Relaxed structures from a DFT study of an extra H atom in amorphous Ti37Al27C36

They can include metastable forms, forms that only their symmetry keeps from distorting, and reference structures, such as a clean host or a free molecule. Many lattices were held, and may come from another functional. Learned potentials proposed many of the starting structures, and made any amorphous part.

A cell of the glass with one added H atom (30 Al, 40 C, 1 H and 40 Ti atoms), relaxed in r2SCAN:
111
Lattice="11.2865 0.076 -0.1078 0.0751 11.1126 0.0638 -0.1044 0.0649 10.8659" pbc="T T T"
C 1.595 0.376 0.035
C 4.692 4.985 -0.002
Ti 2.199 9.226 0.101
Ti 1.38 2.56 0.167
C 1.154 4.688 0.239
Ti 6.788 4.965 0.364
C 6.535 9.556 0.394
Al 3.48 6.591 0.62
Ti 9.349 1.412 0.658
Ti 10.352 4.494 0.744
C 10.044 10.592 0.701
Ti 6.461 0.467 0.754
Ti 10.734 8.588 0.987
Al 3.364 0.604 1.107
C 1.425 7.486 1.132
Al 7.614 8.419 1.614
C 6.706 6.583 1.678
Ti 4.568 9.133 1.872
C 10.253 2.901 2.031
Ti 0.669 10.906 1.997
Al 3.167 3.127 2.059
C 2.717 10.098 2.124
C 8.054 1.148 2.246
Ti 1.434 5.731 2.157
Al 8.605 6.009 2.175
Al 8.005 3.219 2.302
H 10.789 5.377 2.291
Ti 5.304 4.882 2.539
C 3.642 6.189 2.513
Ti 9.078 10.329 2.604
Al 0.839 2.678 2.916
C 11.005 9.222 2.926
Al 5.066 1.711 3.059
C 3.997 7.506 3.127
Ti 1.818 8.428 3.055
Ti 9.955 1.51 3.626
Ti 6.26 7.286 3.645
C 0.682 0.752 3.714
Ti 10.129 4.382 3.819
Al 10.658 7.511 3.894
C 8.974 6.376 4.074
C 1.245 6.555 4.115
Ti 2.758 11.121 4.068
Ti 7.459 1.333 4.234
Al 5.913 10.246 4.166
C 8.646 3.052 4.47
Ti 3.512 5.944 4.543
Al 3.197 3.043 4.629
C 5.737 5.496 4.579
C 9.011 10.794 4.598
Ti 11.166 10.116 4.771
Ti 4.035 8.591 4.986
C 2.003 9.382 5.035
Al 1.149 4.768 5.074
Ti 7.675 4.948 5.083
C 6.246 8.489 5.307
Al 0.766 1.702 5.423
Ti 8.347 8.729 5.392
C 4.481 10.489 5.665
C 2.67 1.489 5.816
Al 5.234 4.048 5.862
C 10.524 8.236 5.867
Ti 4.822 1.28 6.039
C 10.729 4.771 6.001
Al 9.685 6.424 6.006
Ti 1.444 7.613 5.952
C 3.606 7.109 6.337
Al 8.636 0.141 6.404
Ti 9.876 2.911 6.388
Ti 5.747 6.779 6.441
C 7.873 6.34 6.758
Ti 2.676 10.513 6.782
Al 7.185 2.623 6.899
Ti 6.064 9.727 6.974
C 2.925 1.489 7.234
Al 2.952 5.389 7.151
Al 11.193 0.466 7.356
C 8.141 9.579 7.437
Ti 10.111 9.127 7.74
Al 0.175 5.139 7.902
Al 1.38 2.733 8.096
Al 4.072 2.997 8.071
Al 7.577 7.742 8.197
Ti 8.223 4.939 8.257
C 1.63 6.496 8.36
Ti 3.684 7.748 8.391
C 5.655 8.253 8.395
Al 1.354 8.665 8.362
Al 9.07 1.306 8.63
Al 5.963 0.982 8.766
C 2.952 9.751 8.8
Al 5.355 5.2 8.894
Ti 2.772 0.736 9.279
Al 10.374 3.345 9.281
C 10.072 5.386 9.345
C 7.156 6.062 9.545
C 2.744 2.831 9.667
Ti 2.636 4.827 9.723
C 10.129 8.31 9.811
C 0.098 8.894 9.795
Ti 4.864 9.893 9.768
C 7.692 0.899 9.99
Al 7.336 2.878 9.973
Al 11.198 10.999 10.025
Ti 0.506 6.638 10.198
Ti 8.338 9.911 10.21
C 4.628 0.754 10.38
Ti 8.905 6.832 10.369
Ti 5.963 7.626 10.496
Ti 4.526 2.882 10.727
C 4.02 8.339 10.862

A cell of the glass with one added H atom (30 Al, 40 C, 1 H and 40 Ti atoms), relaxed in r2SCAN:
111
Lattice="11.2547 -0.2421 0.0529 -0.2423 11.3193 0.2202 0.0517 0.2274 10.7646" pbc="T T T"
Ti 7.392 0.025 0.119
Ti 10.607 7.907 0.225
C 7.927 5.785 0.532
C 9.24 1.587 0.555
C 9.378 6.007 0.573
Ti 9.884 10.766 0.748
Ti -0.014 2.471 0.778
Ti 8.708 3.831 0.771
Al 3.918 6.467 0.82
Al 3.235 1.741 0.855
Al 11.097 5.016 0.899
Ti 5.753 8.632 1.089
C 8.816 8.975 1.081
Ti 6.169 2.208 1.215
Al 1.399 10.94 1.409
Al 3.038 8.825 1.599
C 5.861 10.544 1.78
Al 2.036 4.084 1.885
C 0.104 0.719 1.983
Ti 6.283 5.423 2.015
Al 1.482 6.835 2.098
Ti 8.508 7.119 2.096
C 6.657 0.395 2.198
C 7.5 3.394 2.336
C 9.639 9.056 2.26
C 6.641 7.662 2.722
Ti 7.566 9.772 2.824
Ti 4.069 10.988 2.833
Ti 8.768 1.379 2.901
C 10.904 1.343 3.064
Ti 4.231 3.066 3.093
C 6.317 3.392 3.141
Ti 1.773 1.442 3.388
Al 3.643 5.64 3.488
Al 10.745 7.812 3.477
Al 4.805 7.904 3.477
Al 11.02 5.052 3.628
Ti 10.292 10.494 3.747
C 9.39 6.355 3.838
C 3.975 1.222 3.938
Ti 8.476 4.286 3.966
Al 1.669 9.877 4.071
Ti 6.33 1.28 4.202
H 5.324 10.517 4.308
C 3.168 0.154 4.509
C 8.3 10.823 4.489
Ti 7.096 6.923 4.675
C 8.566 2.325 4.833
Ti 10.752 2.339 4.878
Al 1.927 4.134 4.868
C 3.882 4.259 5.001
Ti 5.899 4.334 5.009
Al 1.521 7.072 5.174
C 1.555 2.248 5.305
C 5.326 8.21 5.351
C 8.753 9.763 5.351
Ti 3.919 9.788 5.577
Ti 6.58 9.867 5.603
C 7.706 5.16 5.722
Ti 3.589 2.106 5.772
Al 9.394 6.402 5.849
Al 10.845 9.049 5.928
Ti 4.232 6.611 6.014
Ti 1.527 0.253 6.143
C 6.094 0.349 6.209
Ti 8.752 0.615 6.168
Al 11.143 4.722 6.361
C 6.249 7.801 6.391
Al 6.214 2.281 6.679
C 10.619 1.376 6.793
Ti 8.584 3.573 6.756
C 5.173 10.534 7.097
Al 2.142 8.652 7.186
Ti 1.143 2.786 7.341
Ti 8.45 8.634 7.25
Al 4.386 4.256 7.354
Ti 6.749 5.929 7.41
Al 2.021 5.609 7.532
C 2.851 1.29 7.608
C 0.104 0.9 7.681
C 7.862 1.867 7.726
Ti 11.127 7.167 7.83
Al 3.395 10.797 8.053
Ti 6.813 0.048 8.258
Ti 5.594 8.67 8.286
C 8.521 10.468 8.266
C 7.887 4.666 8.503
C 7.309 7.535 8.735
Ti 10.592 10.111 8.766
Al 4.154 2.096 8.918
Al 4.043 6.519 8.866
Ti 9.673 1.788 9.037
C 9.018 4.084 9.033
Al 10.979 4.395 9.037
C 9.882 8.175 9.065
Ti 6.933 2.859 9.234
Ti 1.538 0.961 9.289
Ti 8.924 6.325 9.308
C 0.488 2.829 9.468
C 8.787 11.07 9.555
C 5.714 1.274 9.873
Al 2.158 3.895 9.898
Ti 8.052 9.118 9.938
Al 1.987 9.418 9.898
Al 1.617 6.707 9.968
C 6.106 9.87 10.003
Al 6.369 6.52 10.19
C 0.393 10.463 10.55
C 8.098 2.25 10.741
Al 4.678 4.297 10.744
Ti 4.409 10.981 10.71

A cell of the glass after its guest was taken out (30 Al, 40 C and 40 Ti atoms), relaxed in r2SCAN:
110
Lattice="11.2547 -0.2421 0.0529 -0.2423 11.3193 0.2202 0.0517 0.2274 10.7646" pbc="T T T"
Ti 7.401 0.011 0.137
Ti 10.604 7.907 0.226
C 7.927 5.773 0.539
C 9.238 1.571 0.559
C 9.375 6.006 0.573
Ti 9.887 10.765 0.744
Ti -0.014 2.466 0.776
Ti 8.709 3.82 0.783
Al 3.913 6.458 0.828
Al 3.242 1.741 0.854
Al 11.098 5.015 0.888
Ti 5.751 8.63 1.085
C 8.799 8.984 1.085
Ti 6.171 2.191 1.216
Al 1.405 10.939 1.391
Al 3.024 8.818 1.592
C 5.859 10.537 1.784
Al 2.036 4.09 1.883
C 0.12 0.712 1.976
Ti 6.274 5.42 2.016
Al 1.476 6.827 2.109
Ti 8.495 7.122 2.092
C 6.631 0.377 2.244
C 7.497 3.377 2.344
C 9.633 9.051 2.256
C 6.627 7.648 2.726
Ti 4.099 10.972 2.832
Ti 8.775 1.354 2.927
Ti 7.545 9.762 2.858
C 10.915 1.328 3.062
Ti 4.222 3.086 3.087
C 6.313 3.403 3.149
Ti 1.783 1.444 3.385
Al 3.674 5.687 3.507
Al 10.736 7.8 3.472
Al 4.822 8.026 3.508
Al 10.995 5.037 3.611
Ti 10.307 10.482 3.736
C 9.373 6.353 3.836
C 3.985 1.223 3.914
Ti 8.459 4.274 3.97
Al 1.701 9.863 4.081
Ti 6.31 1.322 4.193
C 3.181 0.157 4.494
C 8.346 10.824 4.505
Ti 7.098 6.926 4.674
C 8.58 2.324 4.838
Al 1.926 4.118 4.822
Ti 10.764 2.343 4.87
C 3.873 4.273 5.009
Ti 5.889 4.348 5.006
Al 1.517 7.059 5.155
C 1.559 2.237 5.302
C 8.791 9.739 5.332
C 5.336 8.26 5.393
Ti 3.962 9.845 5.612
Ti 6.634 9.87 5.626
C 7.7 5.157 5.728
Ti 3.594 2.091 5.761
Al 9.394 6.389 5.847
Al 10.847 9.031 5.919
Ti 4.241 6.659 6.026
Ti 1.543 0.252 6.147
C 6.022 0.324 6.136
Ti 8.761 0.641 6.159
Al 11.156 4.718 6.342
C 6.278 7.809 6.399
Al 6.193 2.277 6.674
C 10.619 1.387 6.797
Ti 8.581 3.576 6.761
Al 2.145 8.67 7.148
C 5.183 10.545 7.141
Ti 1.154 2.79 7.335
Al 4.336 4.259 7.288
Ti 8.45 8.616 7.255
Ti 6.736 5.918 7.418
Al 2.018 5.63 7.526
C 2.85 1.293 7.606
C 0.107 0.905 7.678
C 7.84 1.862 7.712
Ti 11.135 7.165 7.825
Al 3.391 10.803 8.078
Ti 6.803 0.049 8.272
Ti 5.595 8.659 8.298
C 8.509 10.455 8.252
C 7.879 4.661 8.51
C 7.308 7.524 8.743
Ti 10.584 10.11 8.756
Al 4.155 2.103 8.912
Al 4.055 6.483 8.868
Ti 9.67 1.79 9.034
C 9.016 4.077 9.029
Al 10.978 4.401 9.021
C 9.881 8.174 9.058
Ti 6.934 2.855 9.238
Ti 1.536 0.966 9.287
Ti 8.927 6.32 9.307
C 0.486 2.836 9.464
C 8.774 11.067 9.537
C 5.71 1.28 9.887
Al 2.155 3.9 9.901
Ti 8.05 9.114 9.941
Al 1.974 9.413 9.879
Al 1.619 6.703 9.968
C 6.104 9.876 10.005
Al 6.368 6.514 10.199
C 0.387 10.46 10.54
C 8.099 2.24 10.743
Ti 4.399 10.988 10.709
Al 4.667 4.293 10.787

A cell of the glass with one added H atom (30 Al, 40 C, 1 H and 40 Ti atoms), relaxed in r2SCAN:
111
Lattice="11.3664 -0.0949 0.0507 -0.0929 10.8277 -0.1301 0.0489 -0.1298 11.0507" pbc="T T T"
Al 0.095 8.791 -0.078
Al 2.306 10.424 -0.05
Al 2.716 7.578 -0.042
Al 8.366 9.063 0.044
C 10.265 1.798 0.163
Al 6.538 0.863 0.257
Al 9.614 6.671 0.298
Al 9.386 3.88 0.365
Al 2.196 2.354 0.533
Ti 6.863 3.771 1.007
Al 4.793 8.902 1.089
C 5.481 2.276 1.268
Al 8.774 1.38 1.503
Ti 6.998 6.985 1.58
C 5.554 5.244 1.745
Ti 0.636 6.734 1.683
Ti 11.17 0.006 1.876
Ti 4.348 0.623 1.885
Ti 11.124 2.85 2.016
C 0.199 8.902 1.974
Ti 4.285 3.536 2.244
Ti 2.294 9.074 2.244
Ti 6.991 9.998 2.327
Ti 3.982 6.579 2.45
C 9.141 10.566 2.539
Al 1.986 4.577 2.579
C 5.907 8.272 2.643
Ti 9.607 8.492 2.613
C 0.056 4.897 2.783
Al 2.181 1.674 2.898
Al 6.422 2.191 3.199
Al 9.034 5.991 3.167
C 1.916 7.139 3.232
C 0.257 1.472 3.345
Al 8.664 3.4 3.285
C 5.797 0.381 3.464
C 2.952 10.736 3.456
Ti 6.22 5.089 3.719
C 10.391 4.356 3.762
C 8.556 9.983 3.784
Al 0.472 8.52 4.032
Ti 4.665 9.513 3.997
C 5.09 3.387 4.266
Ti 9.751 0.957 4.416
C 4.707 6.497 4.396
C 10.105 7.296 4.372
C 2.525 9.701 4.405
Ti 0.657 5.997 4.5
Ti 7.052 7.713 4.549
Ti 0.721 3.147 4.595
Ti 4.262 1.461 4.686
C 8.08 2.199 4.801
Ti 1.069 0.24 4.854
Ti 3.355 4.499 4.952
Ti 2.921 7.622 5.002
Ti 7.007 0.053 5.202
C 5.006 7.729 5.185
C 10.618 4.417 5.303
Ti 9.577 9.096 5.556
C 7.345 5.634 5.691
C 2.17 1.747 5.817
Ti 6.595 3.404 5.829
C 5.022 -0.088 6.037
C 2.004 6.003 6.062
Ti 9.614 6.071 6.051
C 10.746 0.1 6.21
C 8.012 1.605 6.166
C 2.036 3.12 6.248
C 7.465 8.968 6.207
Ti 5.241 5.995 6.372
Ti 9.364 3.212 6.496
C 3.221 5.685 6.682
Ti 5.426 8.903 6.826
C 7.954 4.884 6.891
Al 0.741 7.533 6.921
Ti 3.21 0.134 6.968
H 5.369 4.154 7.098
Ti 0.598 4.675 7.125
Ti 0.429 1.801 7.163
Al 9.121 0.403 7.33
Al 5.692 1.368 7.354
Ti 7.578 7.125 7.362
C 8.344 9.21 7.376
Al 0.343 10.015 7.457
C 10.771 6.317 7.884
Ti 3.217 3.478 7.971
C 10.553 3.184 8.179
C 5.657 6.906 8.174
C 4.028 1.429 8.521
Ti 9.812 8.143 8.627
Al 2.561 8.844 8.641
Ti 6.396 4.52 8.699
Ti 3.589 6.206 8.672
Ti 9.389 4.951 8.766
C 1.775 4.742 8.947
Al 7.429 10.105 8.985
Al 2.137 1.19 9.183
Al 9.307 2.007 9.352
Al 4.574 10.641 9.429
C 4.41 4.447 9.546
Ti 0.605 6.302 9.574
Al 5.301 8.159 9.663
Ti 0.411 3.423 9.814
C 8.033 3.523 9.933
Al 7.525 6.651 9.946
C 6.81 2.882 10.001
Al 11.07 0.096 10.075
Ti 4.848 2.533 10.246
C 10.756 4.97 10.696
Al 2.736 4.644 10.807
Al 5.166 5.726 10.958

A cell of the glass after its guest was taken out (30 Al, 40 C and 40 Ti atoms), relaxed in r2SCAN:
110
Lattice="11.3664 -0.0949 0.0507 -0.0929 10.8277 -0.1301 0.0489 -0.1298 11.0507" pbc="T T T"
Al 0.121 8.779 -0.058
Al 2.334 10.408 -0.052
Al 2.726 7.562 -0.042
Al 8.434 9.061 0.087
Al 6.533 0.851 0.247
C 10.26 1.787 0.168
Al 9.628 6.658 0.317
Al 9.376 3.873 0.356
Al 2.184 2.331 0.524
Ti 6.851 3.774 0.971
Al 4.794 8.911 1.08
C 5.472 2.271 1.244
Al 8.762 1.387 1.515
Ti 7.007 6.996 1.587
C 5.551 5.251 1.724
Ti 0.638 6.736 1.703
Ti 11.159 0.01 1.869
Ti 4.342 0.624 1.885
Ti 11.109 2.858 2.019
C 0.209 8.91 1.999
Ti 4.272 3.543 2.214
Ti 2.295 9.07 2.252
Ti 6.988 10.005 2.335
Ti 3.981 6.581 2.447
Al 1.981 4.583 2.594
C 5.9 8.275 2.64
Ti 9.623 8.494 2.641
C 9.135 10.566 2.55
C 0.05 4.903 2.798
Al 2.177 1.682 2.903
Al 6.404 2.185 3.151
Al 9.033 5.994 3.188
C 1.927 7.123 3.243
C 0.249 1.476 3.339
Al 8.639 3.406 3.31
C 5.79 0.385 3.469
C 2.945 10.733 3.459
Ti 6.214 5.101 3.688
C 10.379 4.364 3.771
C 8.549 9.984 3.797
Ti 4.659 9.518 4.002
Al 0.49 8.512 4.062
C 5.092 3.389 4.222
Ti 9.747 0.96 4.425
C 4.699 6.497 4.387
C 10.119 7.296 4.39
C 2.52 9.7 4.421
Ti 0.667 5.994 4.527
Ti 0.703 3.152 4.593
Ti 7.077 7.739 4.558
Ti 4.265 1.476 4.678
Ti 1.062 0.241 4.846
C 8.071 2.198 4.842
Ti 3.372 4.481 4.951
Ti 2.934 7.61 5.012
Ti 6.991 0.073 5.221
C 5.015 7.717 5.187
C 10.604 4.422 5.313
C 7.373 5.696 5.635
Ti 9.58 9.101 5.577
Ti 6.615 3.428 5.739
C 2.168 1.748 5.808
C 5.029 -0.07 6.059
C 2.043 5.985 6.088
Ti 9.602 6.081 6.061
C 10.742 0.1 6.211
C 8.012 1.609 6.206
C 2.019 3.119 6.241
C 7.457 8.995 6.229
Ti 5.306 5.987 6.354
Ti 9.343 3.226 6.515
C 3.277 5.641 6.676
Ti 5.416 8.9 6.829
Ti 3.196 0.111 6.942
C 7.845 4.922 6.878
Al 0.763 7.522 6.932
Ti 0.586 4.671 7.132
Ti 0.425 1.798 7.15
Al 9.123 0.401 7.348
Al 5.585 1.518 7.3
Ti 7.582 7.157 7.376
C 8.352 9.237 7.39
Al 0.341 10.009 7.458
Ti 3.234 3.453 7.932
C 10.781 6.315 7.895
C 10.555 3.177 8.183
C 5.654 6.906 8.162
C 3.991 1.42 8.525
Ti 3.606 6.19 8.645
Ti 9.831 8.134 8.635
Al 2.575 8.835 8.639
Ti 6.392 4.539 8.714
Ti 9.393 4.95 8.771
C 1.782 4.722 8.94
Al 7.484 10.054 9.04
Al 2.104 1.154 9.176
Al 9.312 2.005 9.356
Al 4.59 10.635 9.391
C 4.429 4.446 9.517
Ti 0.619 6.286 9.583
Al 5.308 8.155 9.656
Ti 0.412 3.408 9.815
C 8.031 3.518 9.906
C 6.805 2.877 9.971
Al 7.542 6.666 9.962
Al 10.99 0.039 10.074
Ti 4.847 2.52 10.226
C 10.762 4.956 10.703
Al 2.751 4.618 10.786
Al 5.167 5.735 10.948
